Relaxed structures from a DFT study of As substituting for Si at the Σ5 (310)[001] symmetric tilt grain boundary in diamond-cubic Si

They can include metastable forms and reference structures, such as a clean host or a free molecule. Learned potentials proposed many of the starting structures, and made any amorphous part.

A periodic cell (AsSi143), relaxed in r2SCAN:
144
Lattice="5.4442 8.6081 0 -5.4442 8.6081 0 0 0 31.271" pbc="T T T"
Si -0.723 3.422 0.384
Si -0.723 12.029 0.385
Si -2.528 10.478 0.908
Si 2.916 10.479 0.907
Si -1.735 5.464 0.983
Si -1.734 14.072 0.984
Si -0.308 7.242 1.691
Si -0.308 15.85 1.691
Si 1.076 3.02 1.889
Si 1.075 11.627 1.89
Si -1.613 9.032 2.557
Si 3.831 9.033 2.555
Si 2.351 4.772 2.741
Si 2.35 13.38 2.74
Si 1.029 6.52 3.506
Si 1.03 15.128 3.506
Si -0.254 2.08 3.569
Si -0.254 10.687 3.571
Si -3.007 8.216 4.316
Si 2.437 8.216 4.315
Si -1.652 3.844 4.365
Si -1.651 12.453 4.367
Si -0.313 5.603 5.21
Si -0.309 14.212 5.212
Si -4.343 9.889 5.286
Si 1.103 9.89 5.289
Si -1.671 7.321 6.07
Si 3.775 7.323 6.066
Si -3 11.63 6.109
Si 2.444 11.633 6.11
Si 1.064 4.751 6.924
Si 1.067 13.364 6.93
Si -0.291 9.016 6.969
Si 5.157 9.015 6.967
Si -3.024 6.464 7.815
Si 2.418 6.456 7.804
Si -1.633 10.764 7.813
Si 3.812 10.762 7.811
Si -0.285 3.899 8.652
Si -4.384 8.166 8.698
Si 1.077 8.167 8.69
Si -0.287 12.508 8.655
Si -2.999 9.893 9.513
Si 2.44 9.902 9.514
Si -1.666 14.214 9.545
Si -1.679 5.576 9.561
Si 1.087 3.021 10.341
Si 1.092 11.639 10.34
Si -0.35 7.339 10.37
Si -0.312 15.923 10.417
Si 3.787 9.072 11.25
Si 2.481 4.658 11.287
Si -1.669 9.081 11.278
Si 2.428 13.309 11.315
Si -0.26 2.221 12.063
As 1.018 6.394 12.131
Si -0.272 10.845 12.052
Si 1.017 15 12.125
Si -3.111 8.142 12.89
Si 2.37 8.194 12.916
Si -1.63 3.869 13.065
Si -1.62 12.495 13.099
Si -4.38 9.893 13.745
Si 1.042 9.91 13.745
Si -0.311 14.281 13.945
Si -0.374 5.65 13.998
Si 3.706 7.44 14.665
Si -1.766 7.468 14.66
Si -2.543 11.04 14.732
Si 2.909 11.034 14.722
Si 4.712 9.488 15.249
Si -0.738 9.496 15.26
Si 0.736 5.188 16.033
Si 0.721 13.797 16.023
Si 1.732 3.139 16.628
Si -2.923 6.74 16.551
Si 2.532 6.742 16.556
Si 1.732 11.752 16.617
Si 0.304 1.36 17.332
Si 0.309 9.974 17.334
Si -1.075 5.596 17.523
Si -1.071 14.197 17.53
Si -3.834 8.184 18.202
Si 1.612 8.185 18.201
Si -2.347 3.836 18.372
Si -2.349 12.445 18.381
Si -1.029 2.088 19.146
Si -1.028 10.696 19.148
Si 0.257 6.524 19.21
Si 0.256 15.133 19.213
Si 1.655 4.762 20.008
Si -2.437 9 19.957
Si 3.007 9 19.958
Si 1.658 13.371 20.004
Si 0.314 3.005 20.852
Si -1.099 7.326 20.926
Si 4.344 7.326 20.928
Si 0.317 11.614 20.851
Si -3.772 9.894 21.712
Si 1.672 9.894 21.712
Si -2.441 5.583 21.751
Si 3.002 5.584 21.753
Si -1.06 3.855 22.57
Si -5.156 8.2 22.61
Si 0.288 8.2 22.609
Si -1.06 12.463 22.569
Si -3.81 6.454 23.453
Si 1.633 6.454 23.455
Si -2.416 10.759 23.454
Si 3.028 10.758 23.455
Si 0.289 4.708 24.299
Si -1.061 9.053 24.339
Si 4.384 9.053 24.34
Si 0.289 13.316 24.299
Si 1.674 3.015 25.197
Si -2.442 7.323 25.156
Si 3.003 7.324 25.157
Si 1.674 11.623 25.197
Si -1.098 5.582 25.981
Si -1.097 14.19 25.981
Si 0.316 1.296 26.056
Si 0.316 9.903 26.056
Si -3.788 8.146 26.903
Si 1.656 8.146 26.903
Si -2.435 3.909 26.951
Si -2.434 12.517 26.951
Si 0.257 6.382 27.699
Si 0.257 14.991 27.699
Si -1.024 2.214 27.761
Si -1.025 10.822 27.761
Si -2.346 9.075 28.528
Si 3.098 9.075 28.528
Si 1.618 4.727 28.712
Si 1.618 13.335 28.712
Si -1.07 7.323 29.381
Si 4.374 7.323 29.381
Si 0.312 2.938 29.576
Si 0.312 11.546 29.576
Si -3.705 9.768 30.285
Si 1.739 9.768 30.285
Si -2.911 6.173 30.361
Si 2.533 6.173 30.361
Si -4.715 7.726 30.885
Si 0.729 7.726 30.885

A periodic cell (AsSi143), relaxed in r2SCAN:
144
Lattice="5.4442 8.6081 0 -5.4442 8.6081 0 0 0 31.271" pbc="T T T"
Si -0.726 3.423 0.385
Si -0.726 12.031 0.385
Si -2.531 10.48 0.909
Si 2.913 10.48 0.909
Si -1.737 5.465 0.985
Si -1.737 14.073 0.985
Si -0.31 7.243 1.693
Si -0.31 15.851 1.692
Si 1.072 3.021 1.891
Si 1.072 11.629 1.89
Si -1.616 9.033 2.558
Si 3.828 9.033 2.557
Si 2.347 4.773 2.742
Si 2.348 13.38 2.742
Si 1.026 6.52 3.51
Si 1.026 15.128 3.509
Si -0.256 2.08 3.572
Si -0.256 10.689 3.572
Si -3.008 8.215 4.318
Si 2.436 8.216 4.318
Si -1.655 3.844 4.367
Si -1.655 12.452 4.367
Si -0.316 5.602 5.214
Si -0.316 14.21 5.214
Si -4.345 9.887 5.289
Si 1.099 9.888 5.289
Si -1.673 7.32 6.073
Si 3.771 7.321 6.072
Si -3.003 11.63 6.113
Si 2.443 11.63 6.114
Si 1.061 4.75 6.93
Si 1.062 13.359 6.929
Si -0.288 9.013 6.971
Si 5.156 9.014 6.972
Si -3.029 6.455 7.815
Si 2.414 6.457 7.813
Si -1.634 10.759 7.813
Si 3.812 10.762 7.816
Si -0.287 3.9 8.662
Si -4.378 8.161 8.699
Si 1.061 8.16 8.7
Si -0.288 12.504 8.656
Si -3.002 9.892 9.516
Si 2.442 9.888 9.514
Si -1.677 5.591 9.559
Si -1.675 14.195 9.552
Si 1.099 3.02 10.342
Si 1.1 11.628 10.334
Si -0.315 7.309 10.417
Si -0.328 15.922 10.407
Si 2.428 4.705 11.305
Si -1.656 9.069 11.259
Si 3.79 9.074 11.262
Si 2.444 13.285 11.316
Si -0.254 2.224 12.062
Si 1.016 6.386 12.125
Si -0.238 10.818 12.057
Si 1.067 15.024 12.071
Si 2.34 8.137 12.866
Si -3.086 8.154 12.899
Si -1.613 3.877 13.082
Si -1.654 12.431 13.053
Si -4.372 9.895 13.742
Si 1.075 9.881 13.749
Si -0.315 5.666 13.942
As -0.32 14.283 13.935
Si -1.737 7.443 14.65
Si 3.649 7.499 14.675
Si -2.528 11.029 14.748
Si 2.913 11.032 14.722
Si -0.722 9.481 15.252
Si 4.732 9.499 15.261
Si 0.717 5.182 16.019
Si 0.738 13.796 16.087
Si 1.73 3.145 16.628
Si 2.51 6.731 16.558
Si -2.908 6.755 16.551
Si 1.738 11.734 16.617
Si 0.31 1.367 17.343
Si 0.303 9.968 17.333
Si -1.074 5.589 17.528
Si -1.088 14.205 17.538
Si -3.831 8.19 18.203
Si 1.608 8.188 18.205
Si -2.356 3.842 18.378
Si -2.355 12.443 18.383
Si -1.033 2.092 19.148
Si -1.027 10.698 19.149
Si 0.25 6.527 19.212
Si 0.257 15.139 19.213
Si 1.65 4.768 20.008
Si -2.438 9.004 19.96
Si 3.005 9.004 19.96
Si 1.65 13.374 20.006
Si 0.31 3.009 20.852
Si -1.102 7.331 20.93
Si 4.341 7.331 20.929
Si 0.312 11.616 20.853
Si -3.776 9.898 21.712
Si 1.67 9.898 21.713
Si -2.444 5.589 21.752
Si 3 5.588 21.753
Si -1.063 3.86 22.57
Si -5.158 8.203 22.609
Si 0.286 8.204 22.611
Si -1.064 12.467 22.57
Si -3.813 6.457 23.454
Si 1.632 6.458 23.455
Si -2.419 10.762 23.454
Si 3.026 10.762 23.455
Si 0.286 4.712 24.299
Si -1.064 9.057 24.339
Si 4.381 9.057 24.339
Si 0.286 13.319 24.298
Si 1.671 3.019 25.197
Si -2.443 7.327 25.157
Si 3.001 7.327 25.157
Si 1.671 11.627 25.197
Si -1.1 5.586 25.982
Si -1.1 14.193 25.981
Si 0.314 1.299 26.056
Si 0.314 9.907 26.056
Si -3.79 8.15 26.903
Si 1.654 8.15 26.903
Si -2.437 3.913 26.952
Si -2.437 12.521 26.951
Si 0.255 6.386 27.699
Si 0.255 14.994 27.7
Si -1.027 2.217 27.761
Si -1.027 10.825 27.761
Si -2.348 9.078 28.529
Si 3.096 9.078 28.529
Si 1.616 4.73 28.712
Si 1.616 13.338 28.712
Si -1.072 7.326 29.381
Si 4.372 7.326 29.381
Si 0.31 2.94 29.577
Si 0.31 11.548 29.577
Si -3.708 9.77 30.285
Si 1.736 9.77 30.285
Si -2.913 6.176 30.362
Si 2.531 6.176 30.362
Si -4.718 7.728 30.886
Si 0.726 7.728 30.886

A periodic cell (AsSi143), relaxed in r2SCAN:
144
Lattice="5.4442 8.6081 0 -5.4442 8.6081 0 0 0 31.271" pbc="T T T"
Si -0.729 3.425 0.383
Si -0.729 12.032 0.384
Si -2.534 10.481 0.908
Si 2.91 10.482 0.907
Si -1.74 5.467 0.984
Si -1.74 14.074 0.984
Si -0.314 7.244 1.691
Si -0.314 15.851 1.691
Si 1.069 3.022 1.888
Si 1.069 11.63 1.888
Si -1.62 9.033 2.555
Si 3.825 9.034 2.553
Si 2.344 4.773 2.739
Si 2.345 13.382 2.739
Si 1.022 6.521 3.506
Si 1.023 15.129 3.506
Si -0.259 2.081 3.568
Si -0.26 10.689 3.567
Si -3.013 8.216 4.316
Si 2.432 8.217 4.311
Si -1.658 3.844 4.364
Si -1.658 12.453 4.364
Si -0.318 5.603 5.21
Si -0.319 14.212 5.21
Si -4.35 9.889 5.287
Si 1.095 9.889 5.283
Si -1.678 7.321 6.068
Si 3.768 7.325 6.064
Si -3.006 11.63 6.108
Si 2.436 11.63 6.106
Si 1.058 4.752 6.926
Si 1.06 13.36 6.925
Si -0.292 9.013 6.965
Si 5.149 9.017 6.967
Si -3.031 6.456 7.812
Si 2.409 6.461 7.806
Si -1.638 10.759 7.808
Si 3.801 10.763 7.812
Si -0.291 12.504 8.65
Si -0.296 3.903 8.652
Si -4.389 8.16 8.693
Si 1.056 8.164 8.696
Si -3.009 9.886 9.506
Si 2.432 9.89 9.514
Si -1.667 14.208 9.538
Si -1.679 5.594 9.558
Si 1.081 3.007 10.328
Si 1.098 11.645 10.333
Si -0.315 7.314 10.414
Si -0.318 15.926 10.414
Si 2.383 4.725 11.236
Si -1.677 9.061 11.26
Si 3.784 9.073 11.258
Si 2.438 13.305 11.316
Si -0.223 10.784 12.043
Si -0.259 2.223 12.06
Si 1.016 6.403 12.134
Si 1.026 15.001 12.111
Si -3.101 8.137 12.901
Si 2.352 8.146 12.886
Si -1.612 3.881 13.076
As -1.618 12.492 13.074
Si -4.374 9.893 13.738
Si 1.084 9.899 13.759
Si -0.309 5.664 13.946
Si -0.265 14.327 13.971
Si -1.736 7.443 14.654
Si 3.697 7.459 14.657
Si 2.924 11.05 14.733
Si -2.54 10.988 14.777
Si -0.709 9.477 15.258
Si 4.726 9.498 15.254
Si 0.73 5.191 16.023
Si 0.733 13.789 16.044
Si 1.738 3.157 16.642
Si -2.902 6.741 16.553
Si 2.535 6.739 16.552
Si 1.749 11.751 16.629
Si 0.316 1.363 17.336
Si 0.317 9.977 17.338
Si -1.064 5.591 17.534
Si -1.071 14.201 17.533
Si -3.823 8.184 18.2
Si 1.62 8.185 18.201
Si -2.34 3.84 18.387
Si -2.34 12.45 18.393
Si -1.023 2.088 19.151
Si 0.263 6.529 19.216
Si -1.023 10.697 19.152
Si 0.262 15.138 19.214
Si 1.657 4.765 20.015
Si -2.433 9.001 19.959
Si 3.011 9.002 19.96
Si 1.659 13.373 20.01
Si 0.317 3.006 20.856
Si -1.096 7.328 20.93
Si 4.347 7.328 20.929
Si 0.319 11.615 20.856
Si -3.769 9.895 21.714
Si 1.675 9.895 21.715
Si -2.439 5.587 21.755
Si 3.006 5.587 21.757
Si -1.06 3.856 22.572
Si -5.155 8.202 22.612
Si 0.289 8.202 22.613
Si -1.059 12.464 22.572
Si -3.81 6.456 23.456
Si 1.635 6.456 23.457
Si -2.416 10.76 23.457
Si 3.028 10.761 23.458
Si 0.289 4.71 24.301
Si -1.061 9.055 24.342
Si 4.384 9.055 24.341
Si 0.289 13.318 24.301
Si 1.673 3.017 25.198
Si -2.443 7.326 25.159
Si 3.002 7.326 25.159
Si 1.673 11.624 25.199
Si -1.099 5.584 25.982
Si -1.099 14.192 25.983
Si 0.315 1.298 26.058
Si 0.314 9.906 26.058
Si -3.79 8.148 26.904
Si 1.654 8.149 26.904
Si -2.437 3.912 26.953
Si -2.437 12.52 26.952
Si 0.254 6.385 27.7
Si 0.255 14.993 27.7
Si -1.027 2.216 27.761
Si -1.028 10.825 27.762
Si -2.349 9.077 28.53
Si 3.095 9.078 28.529
Si 1.615 4.729 28.713
Si 1.615 13.337 28.713
Si -1.074 7.326 29.381
Si 4.37 7.326 29.381
Si 0.308 2.94 29.577
Si 0.308 11.548 29.577
Si -3.71 9.771 30.285
Si 1.734 9.771 30.284
Si -2.915 6.177 30.361
Si 2.529 6.176 30.361
Si -4.72 7.728 30.885
Si 0.725 7.729 30.886

A periodic cell (AsSi143), relaxed in r2SCAN:
144
Lattice="5.4442 8.6081 0 -5.4442 8.6081 0 0 0 31.271" pbc="T T T"
Si -0.73 3.42 0.387
Si -0.73 12.028 0.387
Si -2.535 10.477 0.911
Si 2.909 10.477 0.911
Si -1.741 5.462 0.987
Si -1.741 14.07 0.987
Si -0.315 7.239 1.695
Si -0.315 15.848 1.694
Si 1.068 3.018 1.892
Si 1.068 11.626 1.892
Si -1.62 9.03 2.559
Si 3.824 9.03 2.56
Si 2.342 4.77 2.743
Si 2.343 13.378 2.744
Si 1.021 6.517 3.512
Si 1.02 15.126 3.51
Si -0.261 2.078 3.573
Si -0.261 10.686 3.573
Si -3.014 8.214 4.319
Si 2.429 8.213 4.319
Si -1.66 3.842 4.37
Si -1.66 12.451 4.369
Si -0.32 5.599 5.218
Si -0.321 14.209 5.215
Si -4.35 9.887 5.29
Si 1.094 9.887 5.29
Si -1.679 7.32 6.072
Si 3.764 7.319 6.073
Si -3.008 11.631 6.114
Si 2.436 11.63 6.114
Si 1.058 4.751 6.936
Si 1.056 13.359 6.931
Si -0.295 9.014 6.97
Si 5.149 9.013 6.97
Si -3.033 6.456 7.814
Si 2.41 6.46 7.819
Si -1.636 10.762 7.815
Si 3.807 10.762 7.815
Si -0.296 3.899 8.666
Si -4.39 8.16 8.696
Si 1.052 8.167 8.7
Si -0.293 12.508 8.662
Si -3.011 9.889 9.508
Si 2.431 9.899 9.511
Si -1.678 5.596 9.561
Si -1.681 14.2 9.561
Si 1.104 3.027 10.341
Si 1.096 11.644 10.344
Si -0.321 7.314 10.418
Si -0.319 15.918 10.412
Si -1.653 9.089 11.25
Si 2.427 4.706 11.319
Si 3.768 9.053 11.253
Si 2.438 13.318 11.318
Si -0.318 2.239 12.008
Si 1.015 6.399 12.125
Si -0.257 10.839 12.058
Si 1.008 15.006 12.131
Si -3.062 8.122 12.874
Si 2.338 8.145 12.892
Si -1.619 3.899 13.089
Si -1.611 12.497 13.065
As -4.38 9.917 13.735
Si 1.069 9.903 13.739
Si -0.315 5.686 13.944
Si -0.314 14.275 13.952
Si 3.696 7.442 14.644
Si -1.743 7.465 14.675
Si 2.902 11.056 14.723
Si -2.467 11.079 14.765
Si -0.704 9.495 15.26
Si 4.67 9.486 15.284
Si 0.724 5.207 16.021
Si 0.726 13.795 16.026
Si 1.73 3.159 16.621
Si -2.916 6.739 16.557
Si 2.538 6.749 16.553
Si 1.74 11.755 16.63
Si 0.326 1.367 17.334
Si 0.32 9.976 17.344
Si -1.069 5.595 17.532
Si -1.07 14.2 17.529
Si -3.825 8.182 18.206
Si 1.619 8.186 18.208
Si -2.344 3.841 18.383
Si -2.346 12.447 18.38
Si -1.026 2.089 19.145
Si -1.026 10.697 19.149
Si 0.259 6.528 19.216
Si 0.257 15.134 19.215
Si 1.655 4.762 20.008
Si -2.434 9.001 19.963
Si 3.013 9.001 19.962
Si 1.658 13.372 20.011
Si 0.317 3.004 20.853
Si -1.097 7.327 20.932
Si 4.348 7.327 20.932
Si 0.315 11.615 20.855
Si -3.771 9.893 21.716
Si 1.674 9.895 21.714
Si -2.44 5.585 21.756
Si 3.004 5.584 21.753
Si -1.061 3.853 22.571
Si -5.155 8.2 22.615
Si 0.29 8.201 22.613
Si -1.061 12.463 22.573
Si -3.81 6.454 23.459
Si 1.634 6.453 23.456
Si -2.417 10.758 23.458
Si 3.027 10.758 23.458
Si 0.288 4.706 24.3
Si -1.061 9.053 24.343
Si 4.382 9.052 24.343
Si 0.288 13.316 24.302
Si 1.672 3.014 25.2
Si -2.442 7.323 25.161
Si 3.001 7.322 25.16
Si 1.672 11.622 25.2
Si -1.099 5.58 25.984
Si -1.099 14.189 25.985
Si 0.314 1.295 26.06
Si 0.314 9.903 26.06
Si -3.791 8.145 26.906
Si 1.653 8.145 26.906
Si -2.437 3.909 26.954
Si -2.437 12.516 26.955
Si 0.254 6.381 27.702
Si 0.254 14.99 27.703
Si -1.028 2.213 27.764
Si -1.028 10.821 27.764
Si -2.35 9.074 28.532
Si 3.094 9.074 28.532
Si 1.614 4.725 28.715
Si 1.614 13.334 28.715
Si -1.075 7.321 29.383
Si 4.37 7.322 29.383
Si 0.307 2.936 29.58
Si 0.307 11.544 29.58
Si -3.711 9.767 30.288
Si 1.733 9.766 30.288
Si -2.916 6.172 30.364
Si 2.528 6.172 30.364
Si -4.721 7.724 30.888
Si 0.723 7.723 30.889

A periodic cell (AsSi143), relaxed in r2SCAN:
144
Lattice="5.4442 8.6081 0 -5.4442 8.6081 0 0 0 31.271" pbc="T T T"
Si -0.727 3.425 0.386
Si -0.727 12.033 0.386
Si -2.533 10.481 0.91
Si 2.912 10.481 0.91
Si -1.739 5.467 0.987
Si -1.739 14.075 0.986
Si -0.312 7.245 1.694
Si -0.312 15.853 1.693
Si 1.072 3.024 1.891
Si 1.072 11.631 1.891
Si -1.616 9.036 2.559
Si 3.828 9.036 2.559
Si 2.347 4.776 2.743
Si 2.346 13.383 2.743
Si 1.025 6.524 3.509
Si 1.025 15.132 3.508
Si -0.257 2.084 3.571
Si -0.257 10.692 3.572
Si -3.011 8.218 4.318
Si 2.433 8.22 4.318
Si -1.655 3.848 4.369
Si -1.655 12.457 4.369
Si -0.316 5.607 5.214
Si -0.314 14.215 5.215
Si -4.346 9.893 5.288
Si 1.099 9.894 5.289
Si -1.674 7.325 6.07
Si 3.771 7.325 6.069
Si -3.003 11.634 6.113
Si 2.441 11.637 6.116
Si 1.061 4.755 6.929
Si 1.065 13.369 6.931
Si -0.291 9.019 6.967
Si 5.155 9.018 6.969
Si -3.025 6.467 7.818
Si 2.417 6.46 7.811
Si -1.632 10.767 7.814
Si 3.817 10.767 7.816
Si -0.286 3.906 8.661
Si -4.382 8.176 8.696
Si 1.059 8.164 8.692
Si -0.285 12.511 8.656
Si -3.002 9.902 9.516
Si 2.426 9.9 9.505
Si -1.67 5.597 9.563
Si -1.672 14.204 9.553
Si 1.1 3.036 10.34
Si 1.102 11.647 10.34
Si -0.317 7.328 10.411
Si -0.301 15.91 10.411
Si 3.841 9.101 11.202
Si 2.457 4.7 11.318
Si -1.656 9.077 11.261
Si 2.44 13.315 11.316
Si -0.255 10.836 12.045
Si -0.244 2.24 12.07
Si 0.991 6.356 12.111
Si 1.034 15.011 12.125
Si -3.092 8.153 12.892
As 2.353 8.156 12.881
Si -1.61 3.89 13.072
Si -1.603 12.488 13.084
Si -4.367 9.904 13.745
Si 1.057 9.966 13.769
Si -0.303 14.28 13.932
Si -0.317 5.678 13.959
Si -1.742 7.46 14.655
Si 3.737 7.451 14.696
Si -2.524 11.046 14.726
Si 2.93 11.06 14.735
Si -0.724 9.495 15.263
Si 4.734 9.516 15.252
Si 0.722 5.182 16.027
Si 0.726 13.812 16.017
Si -2.912 6.749 16.549
Si 1.74 3.143 16.62
Si 2.509 6.746 16.55
Si 1.731 11.763 16.622
Si 0.316 1.366 17.34
Si 0.313 9.98 17.336
Si -1.077 5.592 17.53
Si -1.077 14.208 17.52
Si -3.827 8.187 18.204
Si 1.611 8.193 18.207
Si -2.352 3.84 18.382
Si -2.352 12.453 18.378
Si -1.029 2.09 19.147
Si -1.029 10.705 19.147
Si 0.253 6.53 19.212
Si 0.252 15.139 19.208
Si 1.651 4.767 20.006
Si -2.436 9.007 19.959
Si 3.009 9.003 19.962
Si 1.649 13.374 20.005
Si 0.312 3.009 20.852
Si -1.101 7.331 20.93
Si 4.344 7.328 20.929
Si 0.312 11.616 20.854
Si -3.775 9.897 21.713
Si 1.669 9.896 21.714
Si -2.447 5.588 21.751
Si 2.999 5.586 21.752
Si -1.066 3.858 22.569
Si -5.158 8.202 22.611
Si 0.286 8.202 22.612
Si -1.066 12.464 22.571
Si -3.813 6.456 23.456
Si 1.631 6.455 23.456
Si -2.421 10.76 23.457
Si 3.024 10.761 23.456
Si 0.284 4.709 24.299
Si -1.065 9.055 24.341
Si 4.38 9.055 24.34
Si 0.285 13.318 24.3
Si 1.669 3.016 25.198
Si -2.445 7.325 25.159
Si 2.999 7.325 25.158
Si 1.669 11.624 25.198
Si -1.101 5.583 25.983
Si -1.101 14.192 25.983
Si 0.312 1.297 26.058
Si 0.312 9.905 26.058
Si -3.792 8.148 26.905
Si 1.652 8.148 26.904
Si -2.439 3.911 26.953
Si -2.439 12.519 26.953
Si 0.253 6.384 27.7
Si 0.253 14.992 27.701
Si -1.029 2.216 27.763
Si -1.029 10.824 27.763
Si -2.35 9.076 28.531
Si 3.094 9.076 28.53
Si 1.614 4.729 28.714
Si 1.614 13.337 28.714
Si -1.074 7.325 29.382
Si 4.37 7.325 29.382
Si 0.308 2.94 29.578
Si 0.308 11.548 29.579
Si -3.709 9.771 30.287
Si 1.735 9.771 30.287
Si -2.915 6.176 30.363
Si 2.529 6.176 30.363
Si -4.719 7.728 30.887
Si 0.725 7.728 30.887

A periodic cell (AsSi143), relaxed in r2SCAN:
144
Lattice="5.4442 8.6081 0 -5.4442 8.6081 0 0 0 31.271" pbc="T T T"
Si -0.728 3.419 0.382
Si -0.728 12.027 0.382
Si -2.533 10.476 0.907
Si 2.911 10.475 0.906
Si -1.739 5.461 0.983
Si -1.739 14.069 0.983
Si -0.313 7.239 1.69
Si -0.313 15.847 1.69
Si 1.07 3.017 1.888
Si 1.07 11.624 1.887
Si -1.619 9.029 2.555
Si 3.826 9.028 2.555
Si 2.345 4.769 2.739
Si 2.344 13.377 2.739
Si 1.023 6.516 3.506
Si 1.022 15.124 3.507
Si -0.259 2.076 3.568
Si -0.259 10.684 3.568
Si -3.014 8.212 4.315
Si 2.432 8.211 4.316
Si -1.659 3.84 4.365
Si -1.659 12.448 4.365
Si -0.319 5.599 5.21
Si -0.319 14.205 5.212
Si -4.35 9.885 5.287
Si 1.095 9.884 5.285
Si -1.677 7.317 6.068
Si 3.767 7.316 6.07
Si -3.007 11.627 6.11
Si 2.437 11.626 6.11
Si 1.057 4.749 6.927
Si 1.057 13.355 6.929
Si -0.293 9.01 6.966
Si 5.15 9.011 6.968
Si -3.031 6.453 7.811
Si 2.411 6.454 7.814
Si -1.637 10.757 7.811
Si 3.805 10.758 7.813
Si -0.295 3.897 8.654
Si -4.388 8.156 8.693
Si 1.055 8.16 8.695
Si -0.293 12.502 8.66
Si -3.009 9.886 9.508
Si 2.434 9.889 9.514
Si -1.679 5.589 9.556
Si -1.674 14.197 9.558
Si 1.093 3.02 10.33
Si 1.096 11.635 10.343
Si -0.318 7.306 10.411
Si -0.317 15.919 10.414
Si 2.416 4.699 11.306
Si -1.662 9.061 11.252
Si 3.787 9.067 11.255
Si 2.432 13.308 11.315
Si -0.272 2.237 12.044
Si 1.018 6.399 12.125
Si -0.256 10.807 12.054
Si 1.015 14.999 12.123
Si -3.093 8.139 12.884
Si 2.353 8.139 12.883
Si -1.58 12.512 13.025
Si -1.621 3.887 13.077
Si -4.423 9.859 13.715
Si 1.085 9.894 13.738
Si -0.32 5.677 13.936
Si -0.312 14.288 13.957
Si -1.755 7.446 14.655
Si 3.698 7.453 14.651
As -2.536 11.04 14.728
Si 2.913 11.051 14.726
Si -0.657 9.432 15.268
Si 4.707 9.497 15.257
Si 0.72 5.216 16.012
Si 0.726 13.794 16.028
Si 2.531 6.747 16.548
Si -2.919 6.736 16.553
Si 1.741 11.755 16.621
Si 1.685 3.175 16.656
Si 0.307 1.347 17.333
Si 0.328 9.976 17.349
Si -1.074 5.593 17.531
Si -1.071 14.203 17.525
Si -3.826 8.179 18.203
Si 1.621 8.182 18.206
Si -2.344 3.836 18.379
Si -2.334 12.443 18.375
Si -1.022 2.089 19.149
Si 0.259 6.524 19.211
Si -1.026 10.69 19.151
Si 0.258 15.131 19.212
Si 1.656 4.758 19.998
Si -2.434 8.996 19.961
Si 3.017 8.996 19.96
Si 1.659 13.369 20.005
Si 0.32 3.002 20.852
Si -1.095 7.323 20.929
Si 4.353 7.324 20.931
Si 0.319 11.612 20.851
Si 3.008 5.58 21.746
Si -3.769 9.891 21.714
Si 1.677 9.893 21.71
Si -2.439 5.582 21.752
Si -1.058 3.853 22.568
Si -5.152 8.196 22.613
Si 0.292 8.198 22.608
Si -1.058 12.46 22.568
Si 1.637 6.45 23.449
Si -3.806 6.451 23.455
Si -2.413 10.756 23.454
Si 3.03 10.756 23.453
Si 0.291 4.705 24.297
Si -1.057 9.051 24.338
Si 4.385 9.051 24.339
Si 0.291 13.313 24.297
Si 1.675 3.012 25.196
Si -2.438 7.321 25.157
Si 3.005 7.32 25.154
Si 1.675 11.62 25.196
Si -1.095 5.579 25.98
Si -1.096 14.187 25.98
Si 0.317 1.293 26.055
Si 0.318 9.901 26.055
Si -2.434 3.907 26.95
Si -3.787 8.144 26.901
Si 1.657 8.142 26.9
Si -2.434 12.515 26.95
Si 0.258 6.38 27.698
Si 0.257 14.988 27.698
Si -1.025 2.211 27.759
Si -1.025 10.819 27.759
Si -2.347 9.072 28.527
Si 3.097 9.072 28.526
Si 1.617 4.724 28.711
Si 1.617 13.332 28.71
Si -1.072 7.321 29.379
Si 4.373 7.32 29.379
Si 0.31 2.935 29.575
Si 0.31 11.543 29.575
Si -3.708 9.765 30.283
Si 1.736 9.765 30.282
Si -2.913 6.171 30.359
Si 2.531 6.171 30.359
Si -4.718 7.723 30.884
Si 0.726 7.723 30.884
